Relaxed crystal structures

Sm2Ho3Si4 (P21/c), relaxed in r2SCAN:
{"group": "P2_1/c", "cell": {"a": 7.671, "b": 7.726, "c": 7.437, "beta": 106.72}, "sites": [["Sm", "4e", 0.3008, 0.1787, 0.4161], ["Ho", "2a", 0, 0, 0], ["Ho", "4e", 0.2553, 0.6806, 0.2462], ["Si", "4e", 0.0078, 0.1202, 0.6244], ["Si", "4e", 0.4213, 0.5305, 0.6222]]}

HoFeCoGe2 (I-4m2), relaxed in r2SCAN:
{"group": "I-4m2", "cell": {"a": 3.918, "c": 10.571}, "sites": [["Ho", "2a", 0, 0, 0], ["Fe", "2c", 0, 0.5, 0.25], ["Co", "2d", 0, 0.5, 0.75], ["Ge", "4e", 0, 0, 0.3825]]}

HoFe2Al (P63/mmc), relaxed in r2SCAN:
{"group": "P6_3/mmc", "cell": {"a": 5.191, "c": 16.653}, "sites": [["Ho", "2c", "1/3", "2/3", 0.25], ["Ho", "4f", "1/3", "2/3", 0.0397], ["Al", "2a", 0, 0, 0], ["Al", "2b", 0, 0, 0.25], ["Al", "2d", "1/3", "2/3", 0.75], ["Fe", "12k", 0.8309, 0.6618, 0.1263]]}
